Relaxed structures: Pnma GdAlO3(100) on Cmc21 Si2N2O(110)

2 cells of GdAlO3(100) on 3 of Si2N2O(110), with [001] along [1-10]; the film is strained by +0.1% and −1.8% in the plane and +1.1% along its normal. The learned potential PET-MAD placed the film on the substrate, for up to three pairs of terminations. DFT then relaxed up to 6 Å on each side of the interface, with the rest of the substrate held and the rest of the film rigid, and the same atoms of each slab alone.

The interface (28 Al, 28 Gd, 48 N, 108 O and 48 Si atoms), relaxed in r2SCAN+rVV10:
260
Lattice="0 5.2174 0 -14.5465 0 0 0 0 50.4" pbc="T T F"
N -13.819 2.259 6.956
N -8.97 2.259 6.956
N -4.121 2.259 6.956
Si -12.316 2.621 7.373
Si -7.467 2.621 7.373
Si -2.618 2.621 7.373
O -11.732 4.103 7.483
O -6.883 4.103 7.483
O -2.034 4.103 7.483
N -11.366 1.462 8.115
N -6.517 1.462 8.115
N -1.668 1.462 8.115
Si -14.519 1.683 8.356
Si -9.67 1.683 8.356
Si -4.821 1.683 8.356
Si -12.12 0.007 8.636
Si -7.272 0.007 8.636
Si -2.423 0.007 8.636
N -13.802 0.19 8.924
N -8.953 0.19 8.924
N -4.104 0.19 8.924
O -14.326 2.77 9.591
O -9.477 2.77 9.591
O -4.628 2.77 9.591
Si -9.701 4.314 10.041
Si -4.852 4.314 10.041
Si -0.003 4.314 10.041
N -11.379 4.71 10.1
N -6.53 4.71 10.1
N -1.681 4.71 10.1
N -13.799 4.506 11.58
N -8.95 4.506 11.58
N -4.102 4.506 11.58
Si -12.126 4.879 11.643
Si -7.277 4.879 11.643
Si -2.429 4.879 11.643
O -11.867 1.174 12.174
O -7.019 1.174 12.174
O -2.17 1.174 12.174
N -11.373 3.775 12.735
N -6.524 3.775 12.735
N -1.675 3.775 12.735
Si -9.699 4.005 13.051
Si -4.85 4.005 13.051
Si -0.001 4.005 13.051
Si -12.123 2.328 13.288
Si -7.274 2.328 13.288
Si -2.425 2.328 13.288
N -13.797 2.558 13.604
N -8.948 2.558 13.604
N -4.1 2.558 13.604
O -14.292 5.16 14.165
O -9.443 5.16 14.165
O -4.594 5.16 14.165
Si -9.699 1.455 14.7
Si -4.85 1.455 14.7
Si -0.001 1.455 14.7
N -11.373 1.84 14.765
N -6.524 1.84 14.765
N -1.675 1.84 14.765
N -13.797 1.605 16.242
N -8.948 1.605 16.242
N -4.1 1.605 16.242
Si -12.123 1.991 16.307
Si -7.274 1.991 16.307
Si -2.425 1.991 16.307
O -11.867 3.503 16.842
O -7.019 3.503 16.842
O -2.17 3.503 16.842
N -11.373 0.887 17.403
N -6.524 0.887 17.403
N -1.675 0.887 17.403
Si -9.699 1.118 17.719
Si -4.85 1.118 17.719
Si -0.001 1.118 17.719
Si -12.123 4.658 17.957
Si -7.274 4.658 17.957
Si -2.425 4.658 17.957
N -13.797 4.888 18.273
N -8.948 4.888 18.273
N -4.1 4.888 18.273
O -14.292 2.272 18.833
O -9.443 2.272 18.833
O -4.594 2.272 18.833
Si -0.006 3.779 19.349
Si -9.692 3.783 19.37
Si -4.852 3.79 19.379
N -11.369 4.171 19.435
N -6.524 4.19 19.441
N -1.673 4.175 19.437
N -13.778 3.853 20.878
N -8.947 3.937 20.908
N -4.099 4 20.923
Si -12.117 4.287 20.979
Si -2.409 4.307 20.993
Si -7.281 4.385 20.985
O -11.912 0.585 21.536
O -7.084 0.7 21.484
O -2.103 0.563 21.592
N -1.657 3.153 22.048
N -11.37 3.193 22.083
N -6.523 3.297 22.089
Si -14.538 3.316 22.307
Si -9.696 3.471 22.391
Si -4.841 3.487 22.396
Si -12.068 1.732 22.677
Si -2.388 1.725 22.724
Si -7.278 1.831 22.663
N -4.083 2.01 22.851
N -8.955 2.057 22.999
N -13.755 1.951 23.054
O -14.153 4.461 23.406
O -9.453 4.672 23.44
O -4.577 4.602 23.616
Si -0.101 0.705 23.895
Si -4.919 0.977 23.937
Si -9.687 0.921 24.052
N -6.531 1.39 24.101
N -11.348 1.318 24.165
N -1.619 1.281 24.179
O -13.876 0.606 25.425
O -4.327 1.432 25.408
Al -11.999 0.475 25.659
O -9.266 0.912 25.658
Gd -13.688 2.93 25.66
O -8.243 3.68 25.68
O -1.065 3.911 25.661
O -11.787 4.005 25.652
Gd -6.39 2.643 26.122
Al -7.937 5.206 26.549
Al -0.926 0.176 26.615
O -6.104 4.946 26.579
Gd -2.58 2.709 26.661
Gd -10.07 2.976 26.693
Al -4.385 0.308 26.833
O -2.605 0.487 26.931
O -12.034 1.534 27.071
O -0.397 1.783 27.44
O -7.685 1.582 27.653
O -4.81 1.679 27.85
O -4.117 4.192 28.033
O -8.347 4.332 28.131
O -0.675 4.437 28.16
O -11.328 4.333 28.254
Gd -13.286 0.343 28.797
O -9.862 2.35 29.014
O -2.481 2.455 29.02
Gd -6.227 0.231 29.053
Al -8.02 2.786 29.166
Al -4.375 2.796 29.23
Al -0.64 2.824 29.161
O -13.367 3.132 29.315
Gd -2.47 0.132 29.437
Al -11.576 2.922 29.354
O -6.222 3.212 29.373
Gd -9.8 0.157 29.525
O -11.88 1.298 30.328
O -0.379 1.278 30.284
O -7.727 1.317 30.371
O -4.636 1.313 30.399
O -4.036 3.93 30.737
O -8.326 3.908 30.756
O -1.01 3.889 30.762
O -11.312 3.905 30.852
Gd -13.443 2.745 31.651
Gd -6.17 2.745 31.651
O -9.789 0.632 31.806
O -2.516 0.632 31.806
Al -11.623 0.193 31.904
Al -7.986 0.193 31.904
Al -4.349 0.193 31.904
Al -0.713 0.193 31.904
O -13.456 4.97 32.002
O -6.182 4.97 32.002
Gd -9.802 2.856 32.154
Gd -2.529 2.856 32.154
O -11.934 1.69 33.036
O -7.651 1.713 33.041
O -4.661 1.69 33.036
O -0.378 1.713 33.041
O -11.287 4.322 33.435
O -8.299 4.298 33.437
O -4.014 4.322 33.435
O -1.025 4.298 33.437
Gd -13.439 0.25 34.322
Gd -6.165 0.25 34.322
O -9.819 2.362 34.474
O -2.546 2.362 34.474
Al -11.622 2.802 34.572
Al -7.986 2.802 34.571
Al -4.349 2.802 34.572
Al -0.713 2.802 34.571
O -13.425 3.242 34.669
O -6.152 3.242 34.669
Gd -9.807 0.135 34.823
Gd -2.534 0.135 34.823
O -11.958 1.281 35.708
O -7.673 1.306 35.707
O -4.685 1.281 35.708
O -0.4 1.306 35.707
O -11.31 3.913 36.107
O -8.322 3.89 36.103
O -4.037 3.913 36.107
O -1.048 3.89 36.103
Gd -13.443 2.745 36.988
Gd -6.17 2.745 36.988
O -9.789 0.632 37.143
O -2.516 0.632 37.143
Al -11.623 0.193 37.241
Al -7.986 0.193 37.241
Al -4.349 0.193 37.241
Al -0.713 0.193 37.241
O -13.456 4.97 37.339
O -6.182 4.97 37.339
Gd -9.802 2.856 37.491
Gd -2.529 2.856 37.491
O -11.939 1.726 38.326
O -7.669 1.729 38.331
O -4.666 1.726 38.326
O -0.396 1.729 38.331
O -11.309 4.319 38.783
O -8.308 4.316 38.786
O -4.035 4.319 38.783
O -1.034 4.316 38.786
Gd -13.444 0.233 39.59
Gd -6.171 0.233 39.59
O -9.807 2.378 39.831
O -2.534 2.378 39.831
Al -11.639 2.806 39.911
Al -7.973 2.805 39.912
Al -4.366 2.806 39.911
Al -0.699 2.805 39.912
O -13.442 3.243 40.017
O -6.169 3.243 40.017
Gd -9.806 0.083 40.195
Gd -2.533 0.083 40.195
O -11.929 1.248 40.919
O -7.684 1.247 40.92
O -4.656 1.248 40.919
O -0.411 1.247 40.92
O -11.335 3.91 41.503
O -8.276 3.91 41.504
O -4.062 3.91 41.503
O -1.003 3.91 41.504
Gd -13.442 2.792 42.389
Gd -6.169 2.792 42.389
Al -11.716 0.334 42.48
Al -7.896 0.335 42.481
Al -4.442 0.334 42.48
Al -0.623 0.335 42.481
O -9.807 0.419 42.55
O -2.534 0.419 42.55
Gd -9.806 2.663 42.796
Gd -2.533 2.663 42.796
O -13.442 4.977 42.779
O -6.169 4.977 42.779
O -11.747 1.872 43.472
O -7.864 1.873 43.471
O -4.474 1.872 43.472
O -0.591 1.873 43.471

The strained slab of Pnma GdAlO3(100) alone (28 Al, 28 Gd and 84 O atoms), relaxed in r2SCAN+rVV10:
140
Lattice="0 5.2174 0 -14.5465 0 0 0 0 32" pbc="T T F"
O -11.469 3.799 7.059
O -8.06 3.799 7.057
O -4.196 3.799 7.059
O -0.787 3.799 7.057
O -9.765 0.651 7.776
O -2.491 0.651 7.776
Gd -13.402 2.973 7.761
Gd -6.128 2.973 7.762
O -13.401 0.069 7.964
O -6.128 0.069 7.964
Al -11.495 0.1 8.058
Al -8.034 0.1 8.057
Al -4.222 0.1 8.058
Al -0.76 0.1 8.057
Gd -9.765 2.868 8.155
Gd -2.491 2.868 8.155
O -11.839 1.718 9.071
O -7.692 1.718 9.07
O -4.565 1.718 9.072
O -0.418 1.718 9.07
O -11.305 4.381 9.607
O -8.224 4.38 9.605
O -4.032 4.38 9.607
O -0.951 4.38 9.605
Gd -13.401 0.346 10.371
Gd -6.128 0.346 10.371
O -9.765 2.46 10.574
O -2.492 2.46 10.574
Al -11.569 2.852 10.653
Al -7.962 2.852 10.652
Al -4.295 2.852 10.653
Al -0.688 2.853 10.652
O -13.401 3.24 10.68
O -6.128 3.24 10.68
Gd -9.763 0.214 10.947
Gd -2.49 0.214 10.947
O -11.885 1.359 11.793
O -7.641 1.362 11.79
O -4.612 1.359 11.793
O -0.368 1.362 11.79
O -11.292 3.964 12.218
O -8.242 3.961 12.213
O -4.019 3.964 12.218
O -0.969 3.961 12.213
Gd -13.406 2.801 13.081
Gd -6.132 2.801 13.081
O -9.752 0.688 13.236
O -2.478 0.688 13.236
Al -11.585 0.248 13.334
Al -7.948 0.248 13.335
Al -4.312 0.248 13.334
Al -0.675 0.248 13.335
O -13.418 5.026 13.432
O -6.144 5.026 13.432
Gd -9.764 2.912 13.584
Gd -2.491 2.912 13.584
O -11.897 1.745 14.466
O -4.623 1.745 14.466
O -7.613 1.769 14.471
O -0.34 1.769 14.471
O -11.249 4.377 14.865
O -8.261 4.354 14.868
O -3.976 4.377 14.865
O -0.988 4.354 14.868
Gd -13.401 0.305 15.752
Gd -6.128 0.305 15.752
O -9.781 2.418 15.905
O -2.508 2.418 15.905
Al -11.585 2.858 16.002
Al -7.948 2.857 16.002
Al -4.311 2.858 16.002
Al -0.675 2.857 16.002
O -13.388 3.297 16.099
O -6.114 3.297 16.099
Gd -9.769 0.191 16.253
Gd -2.496 0.191 16.253
O -11.92 1.336 17.139
O -4.647 1.336 17.139
O -7.635 1.362 17.137
O -0.362 1.362 17.137
O -8.284 3.946 17.533
O -1.011 3.946 17.533
O -11.273 3.969 17.537
O -3.999 3.969 17.537
Gd -13.406 2.801 18.418
Gd -6.132 2.801 18.418
O -9.752 0.688 18.573
O -2.478 0.688 18.573
Al -11.585 0.248 18.671
Al -7.948 0.248 18.672
Al -4.312 0.248 18.671
Al -0.675 0.248 18.672
O -13.418 5.026 18.769
O -6.144 5.026 18.769
Gd -9.764 2.912 18.921
Gd -2.491 2.912 18.921
O -11.901 1.782 19.756
O -7.631 1.785 19.761
O -4.628 1.782 19.756
O -0.358 1.785 19.761
O -11.271 4.374 20.214
O -8.27 4.372 20.216
O -3.997 4.374 20.214
O -0.997 4.372 20.216
Gd -13.406 0.289 21.02
Gd -6.133 0.289 21.02
O -9.769 2.433 21.262
O -2.496 2.433 21.262
Al -11.601 2.862 21.341
Al -7.935 2.861 21.342
Al -4.328 2.862 21.341
Al -0.662 2.861 21.342
O -13.404 3.299 21.447
O -6.131 3.299 21.447
Gd -9.769 0.139 21.626
Gd -2.495 0.139 21.626
O -11.891 1.304 22.349
O -4.618 1.304 22.349
O -7.646 1.302 22.35
O -0.373 1.302 22.35
O -11.297 3.965 22.933
O -8.239 3.966 22.934
O -4.024 3.965 22.933
O -0.965 3.966 22.934
Gd -13.405 2.848 23.819
Gd -6.131 2.848 23.819
Al -11.678 0.39 23.911
Al -7.858 0.39 23.912
Al -4.405 0.39 23.911
Al -0.585 0.39 23.912
O -9.769 0.474 23.98
O -2.496 0.474 23.98
Gd -9.768 2.719 24.226
Gd -2.495 2.719 24.226
O -13.405 5.033 24.21
O -6.131 5.033 24.21
O -11.71 1.928 24.902
O -7.826 1.928 24.901
O -4.436 1.928 24.902
O -0.553 1.928 24.901
